Relaxed surfaces of Ru5Os3PtPd (Pm)

Miller indices refer to the conventional cell with roughly a = 4.6 Å, b = 2.7 Å, c = 21.4 Å, beta = 94.2°. A slab's termination, or an adsorbate's site, needn't be the most stable one. Unless it was free, the lattice is the bulk crystal's, which may come from another functional.

A (001) slab (6 Os, 2 Pd, 2 Pt and 10 Ru atoms), relaxed in RPBE with the first 12 atoms held:
20
Lattice="2.7518 0 0 0 4.7709 0 0 0 34.0404" pbc="T T F"
Os 0 0.008 11.592
Ru 1.376 2.381 11.609
Os 0 1.582 13.77
Ru 1.376 3.982 13.766
Os 0 0.006 15.953
Ru 1.376 2.385 15.951
Os 0 1.587 18.103
Ru 1.376 3.978 18.103
Os 0 0.011 20.286
Ru 1.376 2.382 20.289
Ru 1.376 3.982 22.445
Os 0 1.584 22.464
Pt 1.376 2.382 7.215
Pt 0 4.767 7.214
Ru 0 1.595 9.513
Ru 1.376 3.972 9.524
Ru 1.376 2.39 24.53
Ru 0 4.77 24.542
Pd 0 1.594 26.823
Pd 1.376 3.981 26.822

A (001) slab with H added as an adsorbate (1 H, 12 Os, 4 Pd, 4 Pt and 20 Ru atoms), relaxed in RPBE with the first 32 atoms held:
41
Lattice="-5.5036 0 0 -2.7518 -4.7709 0 0 0 34.0404" pbc="T T F"
Pt -6.879 -2.389 5.965
Pt -4.128 -2.389 5.965
Pt -5.504 -0.004 5.964
Pt -2.752 -0.004 5.964
Ru -5.504 -3.176 8.263
Ru -2.752 -3.176 8.263
Ru -4.128 -0.799 8.274
Ru -1.376 -0.799 8.274
Os -5.504 -4.763 10.342
Os -2.752 -4.763 10.342
Ru -6.879 -2.39 10.359
Ru -4.128 -2.39 10.359
Os -5.504 -3.189 12.52
Os -2.752 -3.189 12.52
Ru -4.128 -0.789 12.516
Ru -1.376 -0.789 12.516
Os -5.504 -4.765 14.703
Os -2.752 -4.765 14.703
Ru -4.128 -2.386 14.701
Ru -1.376 -2.386 14.701
Os -5.504 -3.184 16.853
Os -2.752 -3.184 16.853
Ru -4.128 -0.793 16.853
Ru -1.376 -0.793 16.853
Os -5.504 -4.76 19.036
Os -2.752 -4.76 19.036
Ru -6.879 -2.389 19.039
Ru -4.128 -2.389 19.039
Os -5.504 -3.187 21.214
Os -2.752 -3.187 21.214
Ru -4.128 -0.789 21.195
Ru -1.376 -0.789 21.195
Ru -4.128 -2.38 23.278
Ru -1.376 -2.381 23.279
Ru -2.749 -0.001 23.288
Ru -0.002 -0.001 23.288
Pd -4.128 -0.788 25.541
Pd -5.491 -3.18 25.607
Pd -2.764 -3.18 25.607
Pd -1.376 -0.773 25.607
H -1.376 -2.379 26.485

A (001) slab with H added as an adsorbate (1 H, 12 Os, 4 Pd, 4 Pt and 20 Ru atoms), relaxed in RPBE with the first 32 atoms held:
41
Lattice="-5.5036 0 0 -2.7518 -4.7709 0 0 0 34.0404" pbc="T T F"
Pt -6.879 -2.389 5.965
Pt -4.128 -2.389 5.965
Pt -5.504 -0.004 5.964
Pt -2.752 -0.004 5.964
Ru -5.504 -3.176 8.263
Ru -2.752 -3.176 8.263
Ru -4.128 -0.799 8.274
Ru -1.376 -0.799 8.274
Os -5.504 -4.763 10.342
Os -2.752 -4.763 10.342
Ru -6.879 -2.39 10.359
Ru -4.128 -2.39 10.359
Os -5.504 -3.189 12.52
Os -2.752 -3.189 12.52
Ru -4.128 -0.789 12.516
Ru -1.376 -0.789 12.516
Os -5.504 -4.765 14.703
Os -2.752 -4.765 14.703
Ru -4.128 -2.386 14.701
Ru -1.376 -2.386 14.701
Os -5.504 -3.184 16.853
Os -2.752 -3.184 16.853
Ru -4.128 -0.793 16.853
Ru -1.376 -0.793 16.853
Os -5.504 -4.76 19.036
Os -2.752 -4.76 19.036
Ru -6.879 -2.389 19.039
Ru -4.128 -2.389 19.039
Os -5.504 -3.187 21.214
Os -2.752 -3.187 21.214
Ru -4.128 -0.789 21.195
Ru -1.376 -0.789 21.195
Ru -5.504 -4.762 23.291
Ru -6.872 -2.387 23.28
Ru -4.135 -2.387 23.28
Ru -5.504 -0.002 23.294
Pd -5.504 -3.182 25.579
Pd -2.752 -3.193 25.597
Pd -4.137 -0.79 25.595
Pd -1.366 -0.79 25.595
H -2.752 -1.599 26.501

A (001) slab with H added as an adsorbate (1 H, 12 Os, 4 Pd, 4 Pt and 20 Ru atoms), relaxed in RPBE with the first 32 atoms held:
41
Lattice="-5.5036 0 0 -2.7518 -4.7709 0 0 0 34.0404" pbc="T T F"
Pd -5.504 -3.177 5.967
Pd -2.752 -3.177 5.967
Pd -4.128 -0.79 5.969
Pd -1.376 -0.79 5.969
Ru -2.752 -0.001 8.249
Ru 0 -0.001 8.249
Ru -4.128 -2.381 8.26
Ru -1.376 -2.381 8.26
Os -5.504 -3.187 10.326
Os -2.752 -3.187 10.326
Ru -4.128 -0.789 10.345
Ru -1.376 -0.789 10.345
Os -5.504 -4.76 12.505
Os -2.752 -4.76 12.505
Ru -6.879 -2.389 12.501
Ru -4.128 -2.389 12.501
Os -5.504 -3.184 14.688
Os -2.752 -3.184 14.688
Ru -4.128 -0.793 14.687
Ru -1.376 -0.793 14.687
Os -5.504 -4.765 16.838
Os -2.752 -4.765 16.838
Ru -4.128 -2.386 16.839
Ru -1.376 -2.386 16.839
Os -5.504 -3.189 19.021
Os -2.752 -3.189 19.021
Ru -4.128 -0.789 19.025
Ru -1.376 -0.789 19.025
Os -5.504 -4.763 21.198
Os -2.752 -4.763 21.198
Ru -6.879 -2.39 21.182
Ru -4.128 -2.39 21.182
Ru -2.752 -3.178 23.274
Ru -5.504 -3.138 23.274
Ru -4.161 -0.817 23.263
Ru -1.343 -0.817 23.263
Pt -6.878 -2.391 25.574
Pt -4.129 -2.391 25.574
Pt -5.504 -0.011 25.575
Pt -2.752 -0.007 25.607
H -2.752 -0.039 27.181
